Relaxed structures: GaAs/Al0.375Ga0.625As0.4375P0.5625 on GaAs(001)

Each layer is strained to the substrate's lattice, and an alloy is one quasirandom cell.

A superlattice of the two layers (Al9As33Ga39P15), relaxed in r2SCAN:
96
Lattice="7.9917 0 0 0 7.9917 0 0 0 33.2391" pbc="T T T"
Ga 3.982 0.001 0.677
Ga 0.002 4.033 0.697
Ga 3.992 3.995 0.666
Ga 0.012 7.955 0.708
As 2.005 4.001 2.101
As 5.985 4.001 2.096
As 2.005 7.987 2.117
As 5.986 7.988 2.097
Ga 1.998 2.001 3.516
Ga 5.993 1.998 3.51
Ga 2.007 5.991 3.524
Ga 5.984 5.995 3.518
As 3.997 2 4.931
As 7.99 2 4.929
As 3.997 5.993 4.944
As 7.99 5.993 4.927
Ga 3.996 0.003 6.35
Ga 7.991 0 6.345
Ga 7.99 3.997 6.346
Ga 3.996 3.994 6.351
As 1.996 0.001 7.763
As 5.995 0.001 7.763
As 1.996 3.996 7.763
As 5.994 3.995 7.763
Ga 1.997 1.998 9.18
Ga 5.994 1.999 9.178
Ga 1.997 5.994 9.179
Ga 5.994 5.993 9.178
As 3.997 1.999 10.594
As 7.99 1.999 10.594
As 3.997 5.993 10.595
As 7.99 5.993 10.595
Ga 4 0 12.01
Ga 7.988 0.001 12.007
Ga 0 3.994 12.012
Ga 3.996 3.995 12.013
As 1.996 0.002 13.414
As 5.996 0.003 13.434
As 1.997 3.993 13.429
As 5.995 3.992 13.433
Ga 1.997 1.989 14.842
Ga 1.993 6.001 14.831
Ga 6 5.991 14.845
Ga 5.996 2 14.862
As 3.989 6 16.243
As 0.01 1.986 16.271
As 3.987 1.991 16.264
As 0.009 6.005 16.268
Al 0.002 0.001 17.706
Ga 0.044 3.995 17.666
Ga 3.956 4.006 17.654
Ga 3.992 7.981 17.681
P 2.008 4.001 19.015
As 5.987 4 19.038
P 2.009 7.987 19.012
P 5.982 7.985 19.018
Ga 2.046 1.997 20.327
Al 5.947 1.946 20.375
Ga 2.007 5.995 20.35
Al 5.988 6.044 20.398
As 0.014 1.982 21.717
P 3.981 1.983 21.722
P 0.016 6.013 21.692
P 3.982 6.007 21.701
Ga 3.991 4.008 23.017
Al 0.007 4.052 23.034
Al 0.055 7.938 23.088
Al 3.942 7.977 23.057
As 2.002 4.018 24.441
As 5.992 4.022 24.436
P 2.005 7.965 24.439
As 5.988 7.966 24.43
Ga 1.997 1.947 25.767
Ga 5.995 1.997 25.809
Ga 2.005 6.042 25.85
Ga 5.987 5.997 25.895
As 0.016 1.983 27.202
As 3.98 1.985 27.195
P 0.017 6.01 27.2
P 3.98 6.01 27.193
Ga 0.054 4.045 28.542
Ga 3.942 4.052 28.531
Al 0.003 7.944 28.594
Ga 3.991 7.937 28.578
P 2.006 4.021 29.907
As 5.986 4.019 29.896
P 2.006 7.967 29.907
P 5.985 7.965 29.906
Ga 2.045 1.996 31.194
Al 5.943 1.955 31.22
Ga 2.002 5.996 31.266
Al 5.99 6.033 31.293
As 0.004 1.992 32.566
P 3.988 1.992 32.574
P 0.006 6 32.593
P 3.988 6 32.595
